Relaxed point defects in Bi2O2S (Pnnm)

Each is one defect in a periodic cell, named by the atoms that it adds and removes. Nearby atoms may have rearranged, and its site needn't be the most stable one. Unless it was free, the lattice is the bulk crystal's, which may come from another functional.

Mn in place of one Bi atom (Bi31MnO32S16, charge +2, atomic moments summing to 3.8 μB), loosely relaxed in r2SCAN:
80
Lattice="-7.8404 0 7.6979 -7.8404 0 -7.6979 0 -11.9647 0" pbc="T T T"
O -7.485 -9.069 -5.795
O -8.153 -3.011 -5.779
Bi -6.321 -1.779 -5.795
Bi -9.393 -10.279 -5.69
S -11.662 -11.917 -3.87
O -6.177 -3.003 -3.858
S -7.838 -11.953 -3.831
S -3.881 -11.926 -3.788
O -5.565 -8.961 -3.83
O -9.429 -8.909 -3.834
Bi -7.424 -7.792 -3.778
Bi -11.313 -7.714 -3.8
Bi -8.287 -4.254 -3.762
Bi -4.222 -4.193 -3.769
O -10.105 -2.977 -3.842
Bi -13.208 -10.342 -1.973
S -2.148 -5.848 -1.962
Bi -6.295 -1.714 -1.969
Bi -9.327 -10.223 -1.854
O -11.434 -9.02 -1.927
O -3.565 -8.974 -1.873
O -7.526 -8.917 -1.919
S -9.858 -5.891 -1.939
S -5.992 -5.925 -1.943
O -8.139 -2.952 -1.915
O -4.238 -2.963 -1.941
O -12.028 -2.895 -1.925
Bi -2.355 -1.7 -1.888
Bi -10.218 -1.623 -1.94
Bi -5.395 -10.221 -1.835
S -13.815 -5.971 -1.754
Bi -12.025 -4.135 -0.052
S -3.881 -11.86 0.014
S -7.775 -11.841 0.017
O -13.439 -9.219 0.005
O -9.466 -8.923 0.025
O -5.555 -8.881 0.038
O -1.516 -8.911 0.029
Mn -15.261 -8.685 0.029
Bi -3.354 -7.661 0.048
Bi -0.536 -4.317 -0.008
Bi -8.222 -4.207 0.009
Bi -4.355 -4.22 0.014
O -14.018 -3.028 -0.01
O -2.385 -2.952 0.004
O -10.088 -2.943 0.006
O -6.199 -2.947 0.023
S -0.082 -0.055 0.016
S -11.693 -0.013 -0.002
Bi -11.35 -7.777 0.052
Bi -7.376 -7.639 0.069
S -14.246 -6.371 0.253
Bi -9.302 -10.247 1.927
Bi -5.42 -10.194 1.91
O -11.47 -8.994 1.949
S -10.002 -5.927 1.898
S -2.109 -5.815 1.946
O -12.059 -2.954 1.909
O -8.158 -2.927 1.948
Bi -10.249 -1.669 1.949
Bi -2.322 -1.715 1.907
Bi -13.225 -10.336 2.016
O -3.56 -8.959 1.954
O -7.514 -8.949 1.976
S -6.008 -5.917 2.032
O -4.233 -2.934 1.965
Bi -6.301 -1.695 1.974
Bi -8.237 -4.226 3.826
Bi -4.246 -4.169 3.798
S -7.842 -11.912 3.853
O -9.472 -8.941 3.886
O -5.553 -8.933 3.88
Bi -11.296 -7.72 3.91
Bi -7.411 -7.75 3.931
O -10.148 -2.99 3.86
O -6.196 -2.994 3.876
O -8.185 -2.942 5.739
Bi -9.392 -10.29 5.752
Bi -6.338 -1.742 5.83
O -7.504 -9.063 5.853

Mn in place of one Bi atom (Bi31MnO32S16, charge +3, atomic moments summing to 3 μB), relaxed in r2SCAN:
80
Lattice="-7.8404 0 7.6979 -7.8404 0 -7.6979 0 -11.9647 0" pbc="T T T"
O -7.473 -9.039 -5.85
Bi -6.324 -1.782 -5.775
Bi -9.373 -10.276 -5.692
O -8.181 -2.984 -5.744
S -11.657 -11.907 -3.87
S -7.831 -11.919 -3.827
S -3.869 -11.915 -3.796
O -9.41 -8.91 -3.846
O -5.555 -8.936 -3.837
Bi -7.409 -7.76 -3.756
Bi -11.294 -7.717 -3.818
Bi -8.288 -4.202 -3.763
O -10.131 -2.962 -3.819
O -6.192 -3.01 -3.847
Bi -4.217 -4.184 -3.745
Bi -13.185 -10.34 -2.005
Bi -9.31 -10.242 -1.882
Bi -5.394 -10.211 -1.858
O -11.414 -9.013 -1.94
O -3.547 -8.978 -1.885
O -7.515 -8.917 -1.918
S -9.849 -5.958 -1.903
S -5.986 -5.933 -1.938
S -2.157 -5.785 -1.93
O -12.034 -2.93 -1.886
O -8.155 -2.936 -1.899
O -4.242 -2.94 -1.928
Bi -6.308 -1.696 -1.939
Bi -2.372 -1.673 -1.882
Bi -10.226 -1.632 -1.902
S -13.794 -6.077 -1.736
S -11.696 -11.956 0.009
S -7.784 -11.852 0.017
S -3.882 -11.875 0.007
S -0.043 -11.943 0.01
O -13.457 -9.218 -0.016
O -9.449 -8.917 0.014
O -5.532 -8.873 0.024
O -1.484 -8.939 0.009
Mn -15.239 -8.754 0.002
Bi -11.273 -7.733 0.01
Bi -3.334 -7.683 0.03
Bi -7.357 -7.632 0.049
Bi -0.626 -4.29 0.003
Bi -8.212 -4.204 0.026
Bi -4.376 -4.219 0.025
Bi -12.016 -4.133 -0.01
O -14.024 -3.06 0.032
O -10.098 -2.956 0.022
O -6.207 -2.939 0.027
O -2.396 -2.929 0.019
S -14.524 -6.595 0.102
Bi -9.302 -10.244 1.903
Bi -5.41 -10.189 1.889
O -11.451 -8.98 1.946
O -3.539 -8.969 1.939
S -9.967 -5.95 1.909
O -12.055 -2.938 1.933
Bi -2.348 -1.684 1.94
Bi -13.2 -10.323 2.012
O -7.508 -8.947 1.961
S -6.013 -5.916 2.029
S -2.158 -5.777 1.953
O -8.161 -2.927 1.953
O -4.235 -2.928 1.977
Bi -10.24 -1.657 1.971
Bi -6.321 -1.685 1.997
S -7.843 -11.933 3.848
Bi -8.241 -4.207 3.836
Bi -4.249 -4.173 3.789
O -9.449 -8.945 3.876
O -5.542 -8.936 3.86
Bi -7.401 -7.765 3.881
Bi -11.283 -7.734 3.881
O -10.138 -2.971 3.873
O -6.193 -2.995 3.899
Bi -9.39 -10.303 5.721
O -8.19 -2.95 5.771
O -7.5 -9.078 5.854
Bi -6.338 -1.765 5.863

Mn in place of one Bi atom (Bi31MnO32S16, charge +5, atomic moments summing to 1.3 μB), loosely relaxed in r2SCAN:
80
Lattice="-7.8404 0 7.6979 -7.8404 0 -7.6979 0 -11.9647 0" pbc="T T T"
S -7.588 -6.618 -6.367
O -8.203 -3.036 -5.782
Bi -6.377 -1.736 -5.839
Bi -9.249 -10.201 -5.72
O -7.42 -9.218 -5.325
O -10.154 -3.055 -3.876
S -8.159 -0.132 -3.879
S -4.029 -11.902 -3.82
O -9.555 -8.97 -3.795
Bi -11.411 -7.798 -3.819
Bi -8.188 -4.134 -3.814
Bi -4.229 -4.119 -3.774
O -6.248 -2.986 -3.833
O -5.452 -8.932 -3.703
Bi -7.46 -7.866 -3.601
Bi -13.228 -10.345 -2.002
S -2.186 -5.648 -1.968
O -4.286 -2.859 -1.95
Bi -10.237 -1.676 -1.97
O -11.545 -8.956 -1.921
O -8.187 -2.976 -1.949
O -12.125 -2.943 -1.943
Bi -6.365 -1.651 -1.921
Bi -2.373 -1.573 -1.885
Bi -9.45 -10.296 -1.836
Bi -5.341 -10.278 -1.849
O -7.569 -9.124 -1.828
S -9.831 -6.025 -1.809
O -3.531 -8.952 -1.746
S -5.732 -6.112 -1.749
Mn -15.124 -8.013 -0.494
Bi -0.468 -4.191 -0.22
S -11.86 -11.96 -0.068
O -1.042 -8.652 -0.053
Bi -4.381 -4.12 -0.082
O -13.743 -8.864 0.038
O -9.565 -8.945 0.021
O -5.586 -8.877 0.014
Bi -7.513 -7.714 0.034
Bi -11.291 -7.608 0.025
Bi -3.815 -7.566 -0.041
Bi -8.31 -4.238 -0.008
Bi -12.112 -4.133 -0.02
O -14.096 -3.039 -0.045
O -10.149 -2.977 -0.026
O -6.24 -2.928 -0.021
O -2.32 -2.932 -0.017
S -0.199 -0.167 0.036
S -8.035 -0.085 -0.006
S -4.026 -0.046 0.018
O -3.557 -8.946 1.847
Bi -5.366 -10.236 1.887
O -7.571 -9.031 1.908
S -5.826 -6.072 1.917
S -9.906 -5.959 1.866
O -12.101 -2.933 1.873
O -8.216 -2.922 1.902
Bi -10.235 -1.654 1.86
Bi -6.344 -1.68 1.897
Bi -2.304 -1.698 1.894
Bi -9.432 -10.213 1.966
O -11.49 -8.898 1.955
S -13.643 -6.014 1.97
O -4.275 -2.924 1.958
Bi -13.258 -10.199 2.067
Bi -7.386 -7.694 3.705
O -5.522 -8.939 3.787
Bi -8.346 -4.17 3.793
Bi -4.375 -4.118 3.797
O -10.164 -2.898 3.826
S -7.989 -11.921 3.931
S -4.043 -11.897 3.878
O -9.521 -8.938 3.89
Bi -11.34 -7.692 3.921
O -6.255 -2.97 3.85
O -7.442 -8.991 5.629
O -8.192 -2.907 5.705
Bi -9.298 -10.17 5.783
Bi -6.33 -1.663 5.762
S -6.409 -6.272 6.096

Mn in place of one Bi atom (Bi31MnO32S16, charge +3, atomic moments summing to 3.1 μB), loosely relaxed in HSE06:
80
Lattice="-7.8404 0 7.6979 -7.8404 0 -7.6979 0 -11.9647 0" pbc="T T T"
O -7.482 -9.065 -5.816
Bi -6.367 -1.778 -5.78
Bi -9.339 -10.314 -5.674
O -8.195 -2.994 -5.748
S -11.686 -11.93 -3.862
O -9.397 -8.923 -3.851
O -5.53 -8.92 -3.856
S -7.867 -11.949 -3.821
S -3.879 -11.937 -3.784
Bi -11.284 -7.761 -3.81
Bi -7.409 -7.793 -3.769
Bi -8.311 -4.199 -3.755
O -10.145 -2.968 -3.83
O -6.208 -3.018 -3.842
Bi -4.246 -4.161 -3.738
Bi -13.149 -10.313 -1.954
Bi -9.263 -10.236 -1.858
Bi -5.354 -10.239 -1.853
O -11.394 -9.002 -1.939
O -3.538 -8.994 -1.896
O -7.488 -8.922 -1.938
S -9.833 -5.965 -1.905
S -5.978 -5.919 -1.892
S -2.152 -5.767 -1.892
O -12.05 -2.904 -1.909
O -8.173 -2.937 -1.908
O -4.265 -2.94 -1.932
Bi -6.336 -1.714 -1.948
Bi -2.399 -1.698 -1.867
Bi -10.273 -1.597 -1.924
S -13.734 -6.031 -1.787
S -11.67 -11.945 0.005
S -3.898 -11.882 -0.007
S -7.751 -11.809 0.015
O -13.447 -9.158 0.001
O -1.506 -8.969 0.012
O -9.415 -8.919 0.016
O -5.507 -8.895 0.024
Mn -15.278 -8.765 0.003
Bi -11.173 -7.689 0.033
Bi -3.32 -7.713 0.03
Bi -7.278 -7.605 0.043
S -14.388 -6.403 0.047
Bi -0.726 -4.352 0.026
Bi -4.46 -4.254 0.031
Bi -8.268 -4.181 0.025
Bi -12.033 -4.077 -0.014
O -13.992 -3.004 0.027
O -10.125 -2.917 0.023
O -6.238 -2.937 0.027
O -2.393 -2.944 0.027
S -0.064 -0.032 0.01
Bi -9.248 -10.259 1.888
Bi -5.38 -10.202 1.895
S -9.96 -5.937 1.898
S -2.133 -5.779 1.925
Bi -2.368 -1.706 1.937
Bi -13.178 -10.282 1.983
O -11.428 -8.96 1.954
O -7.473 -8.964 1.973
O -3.535 -8.981 1.95
S -5.998 -5.896 1.962
O -12.07 -2.941 1.951
O -8.18 -2.921 1.962
O -4.256 -2.925 1.979
Bi -6.345 -1.692 2.006
Bi -10.281 -1.644 1.996
S -7.878 -11.96 3.838
Bi -8.271 -4.193 3.832
Bi -4.274 -4.14 3.792
O -9.435 -8.961 3.877
O -5.523 -8.938 3.878
Bi -11.277 -7.774 3.878
Bi -7.401 -7.808 3.884
O -10.156 -2.982 3.878
O -6.216 -3.001 3.89
Bi -9.359 -10.335 5.707
O -7.502 -9.09 5.824
O -8.197 -2.993 5.778
Bi -6.389 -1.763 5.874

Mn in place of one Bi atom (Bi31MnO32S16, charge +2, atomic moments summing to 3.8 μB), relaxed in HSE06:
80
Lattice="-7.8404 0 7.6979 -7.8404 0 -7.6979 0 -11.9647 0" pbc="T T T"
O -7.466 -9.094 -5.798
O -8.179 -3.032 -5.78
Bi -6.379 -1.791 -5.793
Bi -9.355 -10.302 -5.664
S -11.652 -11.93 -3.873
O -6.185 -2.995 -3.85
S -3.861 -11.91 -3.785
O -5.547 -8.954 -3.836
O -9.409 -8.923 -3.84
Bi -11.301 -7.754 -3.795
Bi -7.403 -7.812 -3.76
Bi -4.246 -4.16 -3.766
O -10.135 -2.983 -3.846
S -7.863 -0.012 -3.842
Bi -8.344 -4.265 -3.728
Bi -13.164 -10.331 -1.965
S -9.858 -5.861 -1.953
Bi -6.328 -1.728 -1.981
O -11.404 -9.019 -1.938
O -3.539 -8.978 -1.879
O -7.507 -8.922 -1.917
S -6.004 -5.924 -1.91
S -2.16 -5.837 -1.943
O -8.153 -2.956 -1.913
O -4.263 -2.954 -1.933
O -12.051 -2.889 -1.941
Bi -2.376 -1.708 -1.862
Bi -10.271 -1.592 -1.942
Bi -9.287 -10.221 -1.824
Bi -5.344 -10.226 -1.833
S -13.787 -5.963 -1.776
Bi -12.068 -4.116 -0.063
S -3.891 -11.856 0.017
S -7.764 -11.803 0.037
O -13.421 -9.227 0.002
O -9.455 -8.92 0.023
O -5.525 -8.882 0.036
O -1.478 -8.93 0.036
Mn -15.241 -8.723 0.026
Bi -3.285 -7.68 0.045
Bi -0.596 -4.373 0.025
Bi -8.278 -4.186 0.01
Bi -4.411 -4.231 0.018
O -14.018 -3.007 -0.013
O -2.402 -2.963 0.004
O -10.121 -2.936 0.009
O -6.222 -2.939 0.026
S -0.108 -0.075 -0.004
S -11.679 -0.017 -0.021
Bi -11.305 -7.757 0.079
Bi -7.301 -7.608 0.071
S -14.242 -6.367 0.207
Bi -9.243 -10.242 1.914
Bi -5.391 -10.187 1.892
S -10.005 -5.936 1.882
S -2.13 -5.78 1.903
O -12.086 -2.95 1.921
Bi -10.286 -1.668 1.942
Bi -2.337 -1.739 1.905
Bi -13.193 -10.309 2.028
O -11.459 -8.968 1.951
O -3.539 -8.968 1.962
O -7.483 -8.939 1.985
S -6.007 -5.922 1.999
O -8.177 -2.919 1.955
O -4.253 -2.933 1.966
Bi -6.324 -1.71 1.973
S -7.848 -11.895 3.846
Bi -8.267 -4.186 3.836
Bi -4.278 -4.152 3.801
O -9.438 -8.935 3.893
O -5.521 -8.931 3.886
Bi -7.375 -7.767 3.932
Bi -11.254 -7.727 3.914
O -10.171 -2.981 3.863
O -6.216 -2.997 3.87
Bi -9.354 -10.316 5.717
O -8.215 -2.935 5.723
O -7.49 -9.08 5.85
Bi -6.393 -1.746 5.846

Mn in place of one Bi atom (Bi31MnO32S16, charge +4, atomic moments summing to 2.3 μB), loosely relaxed in HSE06:
80
Lattice="-7.8404 0 7.6979 -7.8404 0 -7.6979 0 -11.9647 0" pbc="T T T"
S -7.552 -6.577 -6.369
Bi -9.303 -10.11 -5.848
O -8.208 -3.006 -5.757
Bi -6.433 -1.687 -5.839
O -7.449 -9.182 -5.355
O -10.158 -3.049 -3.882
S -3.954 -11.875 -3.769
O -9.54 -8.936 -3.803
Bi -11.422 -7.81 -3.795
Bi -8.208 -4.119 -3.817
Bi -4.258 -4.089 -3.786
O -6.258 -3.021 -3.822
S -8.076 -0.213 -3.81
O -5.464 -8.937 -3.737
Bi -7.475 -7.884 -3.593
O -12.127 -2.943 -1.952
Bi -10.276 -1.648 -1.982
Bi -6.481 -1.616 -1.95
Bi -13.22 -10.327 -1.927
Bi -9.439 -10.284 -1.857
Bi -5.298 -10.318 -1.887
O -11.514 -8.972 -1.915
S -2.12 -5.681 -1.924
O -8.205 -3.002 -1.95
O -4.264 -2.867 -1.947
Bi -2.449 -1.552 -1.905
O -7.573 -9.108 -1.832
O -3.554 -8.937 -1.781
S -9.793 -6.014 -1.801
S -5.683 -6.168 -1.719
S -14.022 -6.338 -1.627
Mn -15.165 -8.034 -0.489
Bi -0.497 -4.171 -0.262
S -11.818 -11.944 -0.082
Bi -3.875 -7.532 -0.089
Bi -4.397 -4.078 -0.075
S -3.937 -11.918 0.005
O -9.555 -8.96 0.018
O -13.667 -8.92 0.005
O -5.578 -8.903 0.037
O -1.139 -8.808 0.018
Bi -11.297 -7.615 -0.007
Bi -8.376 -4.259 -0.006
Bi -12.159 -4.093 -0.032
O -14.098 -3.005 -0.037
O -10.173 -2.977 -0.016
O -6.244 -2.938 -0.003
O -2.311 -2.922 0.002
S -8.037 -0.13 -0.024
Bi -7.497 -7.75 0.061
S -0.13 -0.172 0.059
Bi -5.351 -10.234 1.923
O -7.57 -9.034 1.927
O -11.496 -8.888 1.949
O -3.562 -8.935 1.894
S -13.605 -6.063 1.932
S -5.78 -6.119 1.939
S -9.887 -5.915 1.885
O -12.096 -2.935 1.898
O -8.235 -2.914 1.913
Bi -10.243 -1.666 1.864
Bi -6.385 -1.685 1.881
Bi -2.313 -1.692 1.914
Bi -9.432 -10.202 1.983
Bi -13.315 -10.136 1.982
O -4.256 -2.918 1.955
O -5.521 -8.935 3.808
Bi -7.335 -7.67 3.753
Bi -8.374 -4.174 3.786
Bi -4.385 -4.092 3.793
O -6.251 -2.965 3.83
O -10.177 -2.912 3.822
S -7.962 -11.946 3.913
S -4.01 -11.914 3.908
O -9.552 -8.964 3.888
Bi -11.346 -7.719 3.894
O -7.501 -8.991 5.649
O -8.185 -2.912 5.694
Bi -6.368 -1.645 5.734
Bi -9.336 -10.176 5.78

Mn in place of one Bi atom (Bi31MnO32S16, charge +5, atomic moments summing to 1.4 μB), loosely relaxed in HSE06:
80
Lattice="-7.8404 0 7.6979 -7.8404 0 -7.6979 0 -11.9647 0" pbc="T T T"
S -7.535 -6.622 -6.368
O -8.225 -3.019 -5.765
Bi -6.432 -1.72 -5.841
Bi -9.221 -10.225 -5.683
O -7.41 -9.213 -5.33
O -10.171 -3.052 -3.876
S -8.147 -0.135 -3.894
S -3.991 -11.873 -3.808
O -9.531 -8.973 -3.79
Bi -11.387 -7.823 -3.831
Bi -8.212 -4.111 -3.812
Bi -4.255 -4.097 -3.767
O -6.277 -2.986 -3.827
O -5.44 -8.93 -3.711
Bi -7.445 -7.887 -3.597
Bi -13.175 -10.364 -2.012
S -2.218 -5.593 -1.972
Bi -10.279 -1.66 -1.963
Bi -5.289 -10.296 -1.867
O -11.526 -8.957 -1.931
O -8.204 -2.977 -1.948
O -12.135 -2.929 -1.942
O -4.308 -2.859 -1.943
Bi -6.409 -1.655 -1.908
Bi -2.434 -1.561 -1.868
Bi -9.426 -10.287 -1.82
O -7.557 -9.118 -1.828
O -3.524 -8.941 -1.75
S -9.799 -6.021 -1.789
S -5.705 -6.151 -1.728
Mn -15.116 -8.059 -0.497
Bi -0.515 -4.178 -0.234
O -1.017 -8.655 -0.064
Bi -3.838 -7.559 -0.054
Bi -4.409 -4.117 -0.081
S -11.836 -0.005 -0.086
O -13.726 -8.881 0.032
O -9.545 -8.941 0.025
O -5.563 -8.89 0.016
Bi -7.471 -7.727 0.037
Bi -11.251 -7.595 0.015
Bi -8.368 -4.239 -0.012
Bi -12.149 -4.088 -0.014
O -14.121 -3.023 -0.042
O -10.176 -2.968 -0.022
O -6.25 -2.926 -0.023
O -2.34 -2.919 -0.01
S -0.203 -0.202 0.032
S -8.047 -0.109 -0.017
S -4.039 -0.057 -0.002
Bi -5.322 -10.238 1.895
O -7.555 -9.042 1.905
O -3.548 -8.941 1.857
S -5.783 -6.109 1.914
S -9.911 -5.931 1.864
O -12.115 -2.921 1.875
O -8.24 -2.912 1.905
Bi -10.26 -1.65 1.872
Bi -6.388 -1.689 1.891
Bi -2.339 -1.712 1.903
Bi -9.413 -10.211 1.967
O -11.476 -8.889 1.959
S -13.622 -6.035 1.965
O -4.288 -2.923 1.96
Bi -13.24 -10.174 2.069
Bi -7.345 -7.715 3.701
O -5.494 -8.936 3.78
Bi -8.389 -4.154 3.798
Bi -4.394 -4.086 3.791
O -6.266 -2.957 3.847
O -10.194 -2.897 3.819
S -7.982 -11.934 3.927
S -4.001 -11.894 3.87
O -9.508 -8.946 3.886
Bi -11.316 -7.709 3.916
O -7.416 -9.014 5.621
O -8.21 -2.91 5.705
Bi -9.264 -10.171 5.761
Bi -6.379 -1.662 5.764
S -6.41 -6.287 6.125
